Relaxed structures: amorphous Ni79W11P10

A learned potential made each cell by melting and quenching, and DFT then relaxed it at 0 K.

A cell of the glass, with its volume free (79 Ni, 10 P and 11 W atoms), relaxed in r2SCAN:
100
Lattice="10.4037 0 0 0 10.4037 0 0 0 10.4037" pbc="T T T"
P 4.936 9.856 0.224
Ni 0.147 9.218 0.302
P 8.497 10.242 0.358
Ni 3.626 1.272 0.512
Ni 10.382 3.376 0.491
Ni 10.197 6.626 0.638
Ni 3.782 3.748 0.86
Ni 6.716 8.9 1.099
W 6.384 5.406 1.218
Ni 1.855 7.588 1.248
Ni 10.079 1.037 1.447
Ni 5.683 2.139 1.38
Ni 4.041 8.296 1.501
W 1.539 5.082 1.574
Ni 4.109 5.967 1.564
Ni 2.058 10.163 1.668
Ni 8.233 6.935 1.799
Ni 7.277 0.717 1.885
Ni 1.804 2.4 1.917
Ni 7.755 3.275 2.05
Ni 9.512 4.899 2.328
Ni 8.926 9.369 2.405
Ni 4.819 10.331 2.382
P 3.885 2.168 2.562
P 0.624 8.864 2.557
P 10.215 2.835 2.715
Ni 5.999 7.243 2.835
Ni 5.51 3.896 2.956
Ni 0.242 6.845 3.117
Ni 3.2 4.14 3.189
Ni 2.819 6.52 3.453
Ni 8.677 1.443 3.64
Ni 7.424 5.307 3.562
P 4.275 8.335 3.622
Ni 0.405 0.251 3.708
Ni 2.879 0.697 3.775
W 6.816 9.641 3.793
Ni 0.996 4.572 3.919
Ni 5.429 1.591 3.968
Ni 8.258 7.607 4.055
P 7.12 3.128 4.291
Ni 2.191 8.789 4.25
Ni 4.957 5.669 4.438
Ni 9.313 3.55 4.578
Ni 1.283 2.365 4.803
Ni 8.854 9.867 5.034
Ni 9.51 5.777 5.113
Ni 4.732 9.893 5.075
Ni 6.073 7.718 5.169
Ni 10.342 8.153 5.197
Ni 1.507 6.383 5.35
Ni 7.16 1.158 5.498
Ni 2.976 4.486 5.458
Ni 5.259 3.414 5.559
W 3.471 1.661 5.839
Ni 1.323 0.061 5.872
Ni 6.936 5.388 5.934
W 3.735 7.32 5.912
W 9.714 1.49 6.169
Ni 7.919 3.212 6.454
W 0.698 4.214 6.547
W 8.167 7.347 6.577
Ni 6.936 9.51 6.628
Ni 1.695 8.291 6.815
Ni 4.784 5.428 6.936
Ni 3.423 9.766 6.978
Ni 5.407 0.981 7.056
Ni 0.116 6.675 7.175
Ni 1.492 1.979 7.342
W 9.609 9.338 7.355
Ni 3.508 3.442 7.494
Ni 8.916 5.055 7.488
Ni 5.836 7.484 7.5
Ni 2.368 5.646 7.641
Ni 7.825 1.165 7.848
Ni 5.942 3.237 7.829
Ni 1.345 10.053 8.348
Ni 3.577 7.567 8.372
Ni 3.411 1.133 8.523
Ni 9.966 2.879 8.451
Ni 5.172 9.455 8.536
P 7.922 3.51 8.671
Ni 6.848 5.691 8.659
Ni 9.112 7.197 8.939
Ni 7.626 9.219 9.021
W 1.217 7.64 9.146
Ni 9.737 0.553 9.153
Ni 0.39 5.2 9.151
Ni 4.593 4.993 9.255
P 4.522 2.772 9.431
W 2.01 3.458 9.427
Ni 5.964 1.098 9.554
Ni 2.935 9.41 9.917
Ni 2.675 5.941 10.048
Ni 5.264 7.292 10.047
Ni 1.354 1.254 10.082
Ni 6.421 3.566 10.183
P 7.425 7.218 10.188
Ni 8.267 2.048 10.361
Ni 8.538 4.902 10.36

A cell of the glass, with its volume free (79 Ni, 10 P and 11 W atoms), relaxed in r2SCAN:
100
Lattice="10.3936 0 0 0 10.3936 0 0 0 10.3936" pbc="T T T"
W 5.74 8.645 0.009
P 5.361 4.726 0.222
Ni 1.771 6.616 0.156
Ni 3.377 8.591 0.181
Ni 4.562 2.702 0.255
Ni 1.24 9.168 0.295
Ni 7.973 7.324 0.451
W 0.656 1.055 0.596
Ni 9.343 9.443 0.576
Ni 9.304 3.239 0.831
Ni 4.334 6.591 0.818
Ni 9.856 5.625 1.081
Ni 7.18 10.112 1.218
W 1.462 4.203 1.325
Ni 7.309 4.928 1.26
W 6.834 2.191 1.51
Ni 5 0.514 1.571
Ni 2.726 2.127 1.8
Ni 0.017 7.702 1.825
Ni 3.857 4.508 1.974
Ni 2.845 10.066 2.124
Ni 8.973 0.907 2.242
Ni 4.708 8.567 2.28
W 2.409 7.599 2.377
Ni 7.054 8.181 2.449
Ni 0.445 2.286 2.715
P 9.018 9.133 2.729
Ni 0.663 9.972 2.698
P 9.651 4.26 2.77
Ni 5.775 6.181 2.752
P 6.328 4.053 3.041
Ni 4.724 2.402 3.115
Ni 8.555 6.411 3.139
Ni 0.681 5.89 3.405
Ni 6.667 0.703 3.46
Ni 8.456 2.673 3.69
Ni 2.313 3.619 3.697
Ni 4.404 10.381 3.868
P 2.8 5.807 4.044
W 2.169 1.179 4.181
Ni 4.553 4.62 4.318
Ni 4.272 7.378 4.428
P 6.538 7.393 4.431
Ni 2.499 9.14 4.366
Ni 10.318 8.336 4.504
Ni 7.884 9.198 4.518
Ni 9.884 0.427 4.592
Ni 9.355 4.701 4.833
Ni 6.997 5.24 4.806
Ni 6.378 2.919 4.902
Ni 0.288 2.687 5.04
P 5.49 1.021 5.393
P 10.341 6.393 5.54
Ni 7.697 0.998 5.647
Ni 1.89 7.246 5.636
Ni 5.744 9.109 5.586
Ni 1.492 4.796 5.659
Ni 4.004 2.675 5.75
Ni 8.276 7.108 5.821
Ni 3.628 0.212 6.306
Ni 8.468 3.14 6.284
P 5.477 4.485 6.298
W 1.18 9.813 6.318
Ni 3.622 5.678 6.448
Ni 5.805 6.721 6.468
Ni 1.913 1.896 6.569
Ni 3.72 8.265 6.675
Ni 9.993 1.177 6.824
W 8.418 9.477 6.898
Ni 10.279 7.901 7.127
Ni 0.339 3.529 7.24
Ni 6.183 2.665 7.341
Ni 6.001 0.289 7.392
Ni 9.59 5.576 7.437
Ni 7.235 5.015 7.492
Ni 2.626 3.893 7.734
Ni 1.616 6.106 7.972
Ni 5.927 8.424 7.989
Ni 8.038 1.345 8.108
Ni 8.022 7.313 8.203
W 3.992 1.881 8.276
P 8.763 3.581 8.376
Ni 4.91 4.457 8.413
Ni 1.88 8.467 8.436
Ni 1.84 0.533 8.497
Ni 4.061 9.731 8.588
W 3.846 6.938 8.686
Ni 10.113 9.865 8.693
Ni 10.255 2.106 9.015
Ni 7.701 9.565 9.221
Ni 6.198 6.356 9.43
Ni 0.496 4.585 9.476
W 10.086 7.374 9.533
Ni 8.484 5.317 9.596
Ni 5.917 0.862 9.731
Ni 2.055 2.671 9.742
Ni 6.93 3.268 9.659
Ni 3.125 4.774 9.976
Ni 8.482 1.207 10.319
Ni 3.249 0.637 10.38

A cell of the glass, with its volume free (79 Ni, 10 P and 11 W atoms), relaxed in r2SCAN:
100
Lattice="10.3903 0 0 0 10.3903 0 0 0 10.3903" pbc="T T T"
Ni 9.614 9.171 0.074
Ni 7.988 6.929 0.215
Ni 6.232 8.667 0.205
Ni 5.532 0.743 0.276
Ni 8.907 2.688 0.373
W 1.183 2.918 0.592
Ni 3.358 4.543 0.562
Ni 4.219 7.042 0.565
Ni 3.958 9.412 1.018
Ni 5.411 3.307 1.12
Ni 9.903 4.8 1.139
Ni 0.058 7.141 1.061
Ni 7.429 4.805 1.302
Ni 1.591 8.896 1.281
P 2.557 0.7 1.429
Ni 0.321 0.611 1.527
P 7.9 8.596 1.696
Ni 2.305 6.443 1.761
Ni 8.3 0.485 2.017
Ni 6.18 6.924 1.956
P 6.33 1.525 2.076
Ni 3.279 2.838 2.147
Ni 6.085 9.658 2.393
Ni 10.019 2.755 2.503
W 4.452 5.213 2.597
Ni 8.515 6.622 2.572
Ni 9.789 8.919 2.643
Ni 7.751 2.995 2.682
Ni 1.526 4.252 2.864
Ni 4.118 7.822 2.901
P 0.246 6.038 3.009
Ni 2.874 9.76 3.142
Ni 4.468 1.037 3.199
Ni 1.718 1.525 3.359
Ni 5.437 3.102 3.492
Ni 6.756 5.194 3.525
Ni 1.385 7.819 3.463
P 9.828 0.989 3.698
Ni 9.172 4.677 3.999
Ni 2.773 6.055 4.101
Ni 7.097 8.034 4.14
Ni 6.956 0.996 4.175
Ni 0.892 9.872 4.45
Ni 9.556 7.249 4.623
Ni 0.333 2.895 4.739
W 3.071 3.194 4.716
W 5.231 9.648 4.675
Ni 8.767 9.778 4.676
W 4.979 6.773 4.929
Ni 7.398 3.446 5.088
Ni 3.144 8.482 5.093
Ni 3.022 0.638 5.239
Ni 0.827 5.251 5.228
Ni 5.237 4.427 5.325
Ni 5.108 1.76 5.672
W 7.481 6.002 5.69
Ni 8.894 1.582 5.793
Ni 1.171 7.576 5.972
Ni 3.164 5.305 6.247
Ni 0.864 1.067 6.292
P 10.368 9.365 6.307
Ni 8.443 8.35 6.522
W 9.477 3.949 6.573
Ni 6.148 8.112 6.595
Ni 6.978 10.379 6.569
Ni 1.582 3.468 6.722
P 7.017 2.146 6.771
Ni 9.586 6.344 6.91
Ni 4.479 9.879 6.904
Ni 5.332 5.914 7.243
Ni 3.333 7.481 7.19
Ni 4.283 3.514 7.276
Ni 2.095 9.534 7.327
Ni 6.957 4.198 7.464
W 2.941 1.458 7.583
W 1.373 5.845 7.765
Ni 9.387 0.114 7.855
Ni 5.439 1.447 8.217
Ni 7.475 6.545 8.16
Ni 8.612 2.411 8.282
Ni 0.208 8.334 8.251
Ni 0.665 1.993 8.476
P 6.059 9.746 8.642
Ni 5.04 7.777 8.766
Ni 7.956 8.701 8.799
Ni 2.405 3.65 8.897
Ni 3.603 5.783 8.902
Ni 0.001 4.142 9
Ni 3.845 9.958 9.135
Ni 9.815 6.466 9.282
P 4.628 3.515 9.401
Ni 8.246 4.705 9.477
Ni 6.715 2.938 9.639
W 2.332 7.963 9.571
Ni 1.559 0.074 9.738
Ni 7.696 0.562 9.733
P 9.836 0.912 9.907
W 5.93 5.585 9.967
Ni 3.421 1.806 10.125
Ni 1.417 5.575 10.196

A cell of the glass, with its volume free (79 Ni, 10 P and 11 W atoms), relaxed in r2SCAN:
100
Lattice="10.3889 0 0 0 10.3889 0 0 0 10.3889" pbc="T T T"
Ni 6.232 1.208 0.131
Ni 0.106 0.841 0.356
Ni 4.939 6.264 0.437
Ni 3.302 8.107 0.394
W 6.356 8.341 0.355
Ni 2.75 3.681 0.481
Ni 0.755 5.026 0.642
P 2.293 1.514 0.897
Ni 1.007 7.565 1.141
Ni 8.394 1.871 1.193
W 4.35 10.191 1.263
Ni 2.811 5.945 1.418
Ni 9.244 6.622 1.353
Ni 9.023 4.23 1.541
W 7.025 5.588 1.49
W 9.445 9.2 1.498
Ni 4.498 2.367 1.57
Ni 1.61 9.816 1.785
Ni 0.835 2.828 1.877
Ni 7.04 10.221 2.066
P 6.518 2.148 2.226
Ni 4.94 4.584 2.235
Ni 4.907 7.803 2.34
Ni 7.51 7.853 2.543
Ni 9.936 0.917 2.727
Ni 2.811 1.395 2.973
W 0.604 5.484 2.99
Ni 2.674 4.017 3.146
Ni 2.122 7.601 3.235
P 3.798 6.042 3.315
Ni 5.13 0.768 3.397
Ni 10.057 7.762 3.369
Ni 9.51 3.221 3.513
Ni 6.973 3.886 3.495
Ni 3.449 9.46 3.463
Ni 8.632 5.63 3.566
Ni 6.113 6.257 3.83
Ni 8.597 9.717 3.955
Ni 0.984 9.768 4.033
Ni 7.322 1.437 4.167
Ni 4.754 2.859 4.199
W 6.057 9.104 4.231
Ni 1.027 1.813 4.449
Ni 4.198 7.599 4.781
P 9.346 1.431 4.864
Ni 2.32 5.925 4.92
Ni 8.042 7.478 4.939
P 2.77 3.081 5.081
Ni 0.753 4.115 5.1
W 3.144 0.547 5.329
Ni 4.703 4.994 5.329
Ni 0.019 6.535 5.415
P 9.78 8.679 5.485
Ni 8.828 3.49 5.674
Ni 7.342 5.285 5.703
Ni 5.678 0.793 5.81
W 2.079 8.471 5.806
Ni 6.439 3.156 5.947
Ni 7.442 9.453 6.185
Ni 0.238 0.219 6.263
W 6.075 7.163 6.452
Ni 8.057 1.455 6.652
Ni 1.765 2.204 6.832
Ni 4.225 2.678 6.785
Ni 2.694 4.512 6.819
Ni 4.426 9.039 6.786
Ni 3.617 6.685 6.906
Ni 9.956 5.01 7.131
P 1.42 6.28 7.235
Ni 8.413 6.799 7.39
Ni 0.179 8.157 7.451
P 4.447 0.69 7.623
Ni 2.294 10.336 7.629
Ni 10 2.631 7.663
W 5.365 4.921 7.72
Ni 7.828 4.104 7.823
Ni 8.946 9.854 8.033
Ni 6.549 0.298 8.114
Ni 6.095 2.573 8.392
Ni 6.955 8.463 8.363
P 0.298 0.639 8.47
Ni 2.528 8.143 8.466
P 3.346 3.611 8.715
Ni 1.168 4.361 8.705
Ni 4.877 7.361 8.769
Ni 8.285 1.716 9.042
Ni 1.669 2.108 9.246
Ni 3.146 5.754 9.261
Ni 6.89 6.126 9.342
Ni 0.764 6.711 9.313
Ni 4.705 9.627 9.29
Ni 4.077 1.692 9.547
W 9.173 5.312 9.505
Ni 8.806 7.751 9.672
Ni 0.377 9.105 9.681
Ni 2.436 10.205 9.965
Ni 9.947 3.1 10.056
Ni 5.099 4.031 10.132
Ni 7.423 3.691 10.187
Ni 8.048 10.056 10.171

A cell of the glass, with its volume free (79 Ni, 10 P and 11 W atoms), relaxed in r2SCAN:
100
Lattice="10.4014 0 0 0 10.4014 0 0 0 10.4014" pbc="T T T"
Ni 7.131 0.666 0.102
Ni 3.421 5.526 0.13
Ni 0.516 5.913 0.106
Ni 2.388 7.779 0.4
Ni 1.317 10.129 0.534
W 9.264 9.957 0.56
Ni 7.031 8.664 0.706
Ni 3.713 3.025 0.791
Ni 9.07 1.932 0.949
Ni 5.852 5.613 0.953
W 8.387 6.374 1.045
Ni 7.868 3.922 1.104
Ni 4.544 9.415 1.083
W 1.107 2.152 1.181
P 1.825 4.445 1.206
Ni 3.209 0.803 1.521
Ni 0.099 7.985 1.458
W 5.664 1.37 1.849
Ni 10.064 4.49 1.976
W 4.209 7.243 2.164
Ni 5.667 3.713 2.347
Ni 1.677 6.329 2.431
Ni 2.27 9.05 2.41
Ni 7.935 0.578 2.533
Ni 3.566 4.798 2.522
Ni 6.567 7.183 2.63
Ni 8.457 8.624 2.651
Ni 6.141 9.504 2.829
Ni 10.342 10.143 2.8
Ni 9.919 2.165 3.146
Ni 7.493 5.123 3.12
Ni 3.924 2.202 3.345
Ni 9.447 6.53 3.284
Ni 1.804 1.088 3.38
Ni 7.635 2.769 3.541
Ni 1.487 3.532 3.451
P 0.66 8.088 3.56
W 3.992 10.045 3.749
W 9.493 4.261 4.336
P 2.411 5.377 4.318
Ni 5.153 5.594 4.279
Ni 2.727 7.568 4.285
Ni 6.143 1.107 4.357
P 5.517 3.332 4.487
Ni 5.156 8.003 4.488
Ni 8.865 0.676 4.72
Ni 7.278 9.355 4.847
Ni 9.443 8.446 4.901
Ni 1.34 9.708 4.946
W 7.481 6.886 4.978
Ni 3.346 3.588 5.131
Ni 0.49 6.503 5.234
W 0.605 1.787 5.433
Ni 7.079 4.452 5.447
Ni 3.114 1.034 5.492
Ni 1.1 4.269 5.816
Ni 5.308 10.051 5.995
Ni 8.525 2.75 6.072
Ni 3.266 8.952 6.104
Ni 2.831 6.094 6.277
Ni 5.212 2.221 6.365
Ni 9.277 5.121 6.527
Ni 5.041 6.999 6.572
Ni 9.901 9.864 6.628
Ni 4.836 4.606 6.669
Ni 7.342 0.688 6.808
Ni 1.206 8.059 6.914
Ni 6.945 8.467 7.029
Ni 7.126 5.994 7.239
Ni 1.701 0.295 7.34
W 2.42 2.639 7.276
W 9.177 7.511 7.318
P 9.442 1.321 7.411
Ni 4.082 0.677 7.764
Ni 10.387 3.286 7.771
Ni 6.814 3.666 7.816
P 4.597 8.743 7.757
Ni 0.9 5.65 7.875
P 3.22 5.004 8.184
P 6.109 1.572 8.425
Ni 3.185 7.173 8.447
Ni 8.404 9.724 8.615
Ni 4.323 3.109 8.697
Ni 5.248 5.634 8.809
Ni 0.46 9.431 8.849
Ni 9.007 5.476 8.901
Ni 8.244 2.133 8.976
P 1.096 7.45 9.066
Ni 5.982 9.578 9.067
Ni 7.133 7.193 9.273
Ni 3.198 9.504 9.35
Ni 0.115 1.309 9.385
Ni 1.822 3.799 9.422
Ni 2.477 1.434 9.518
P 7.103 4.879 9.641
Ni 9.386 7.791 9.764
Ni 4.728 1.016 10.062
Ni 9.944 3.686 10.115
Ni 4.866 7.565 10.178
Ni 6.124 2.984 10.263

A cell of the glass, with its volume free (79 Ni, 10 P and 11 W atoms), relaxed in r2SCAN:
100
Lattice="10.4061 0 0 0 10.4061 0 0 0 10.4061" pbc="T T T"
Ni 3.64 7.342 0.043
W 9.226 0.855 0.233
P 9.205 8.684 0.317
Ni 7.018 2.154 0.546
W 4.639 3.236 0.869
Ni 8.793 4.221 0.935
W 1.72 5.993 0.868
Ni 2.992 9.692 0.917
Ni 0.855 8.554 1
Ni 9.585 6.558 1.095
Ni 5.333 0.294 1.391
Ni 6.892 6.048 1.411
Ni 1.129 1.091 1.676
P 10.398 2.98 1.708
Ni 4.157 5.503 1.698
Ni 5.341 8.089 1.701
Ni 2.138 3.626 1.761
P 6.829 3.939 1.947
Ni 7.775 8.607 1.963
P 7.392 0.441 2.197
Ni 2.947 7.688 2.219
Ni 3.505 1.357 2.291
Ni 9.705 10.042 2.367
Ni 8.396 2.385 2.479
Ni 0.243 4.864 2.802
Ni 5.935 2.155 2.942
P 8.901 6.93 3.108
Ni 0.696 7.352 3.055
W 1.701 9.596 3.198
Ni 4.105 9.605 3.21
Ni 8.296 4.908 3.385
Ni 3.756 3.404 3.505
Ni 2.542 5.681 3.469
P 4.627 6.859 3.499
Ni 5.817 4.925 3.736
Ni 6.766 7.26 3.715
Ni 6.398 9.731 3.783
Ni 10.232 2.426 3.867
Ni 2.07 1.624 4.034
Ni 8.363 0.717 4.23
Ni 9.062 8.66 4.341
Ni 4.573 1.042 4.612
Ni 3.112 7.947 4.631
Ni 7.431 3.129 4.727
Ni 0.176 0.189 4.776
W 1.548 4.014 4.8
Ni 10.161 6.278 4.885
P 5.294 3.058 5.056
Ni 0.917 8.436 5.38
Ni 9.585 4.098 5.464
Ni 4 4.8 5.493
W 7.804 6.046 5.652
Ni 5.311 6.909 5.715
Ni 7.152 8.542 5.798
Ni 4.85 9.314 5.783
W 2.651 0.022 5.868
Ni 6.69 0.641 5.91
Ni 1.961 6.22 5.936
Ni 3.232 2.509 5.955
Ni 0.803 1.984 6.089
W 8.75 2.075 6.453
Ni 8.874 10.11 6.453
Ni 9.319 7.826 6.72
Ni 6.318 2.823 6.963
Ni 4.713 0.971 7.124
Ni 3.04 8.148 7.094
Ni 2.122 4.174 7.241
Ni 10.218 5.663 7.321
P 3.792 5.964 7.274
Ni 8.121 4.364 7.351
Ni 5.828 5.176 7.423
Ni 0.886 9.784 7.431
P 0.932 7.575 7.469
Ni 0.033 3.395 7.805
Ni 7.367 7.11 7.79
W 6.29 9.469 7.905
Ni 2.059 1.766 8.05
W 4.205 3.172 8.214
Ni 9.976 1.089 8.273
Ni 7.507 1.11 8.374
Ni 5.021 7.394 8.432
Ni 3.311 10.154 8.516
Ni 2.115 6.109 8.696
Ni 8.751 9.367 8.728
Ni 8.695 2.983 9.311
Ni 6.411 3.766 9.317
Ni 10.12 7.271 9.254
Ni 1.943 8.397 9.303
Ni 5.318 1.33 9.418
Ni 8.391 5.565 9.405
Ni 4.35 5.24 9.643
P 6.333 5.969 9.62
Ni 0.193 4.868 9.738
Ni 1.078 0.073 9.818
Ni 2.413 3.906 9.752
Ni 4.919 9.253 9.924
Ni 0.581 2.489 10.048
Ni 7.109 7.885 10.079
W 3.01 1.505 10.327
Ni 7.084 10.156 10.376
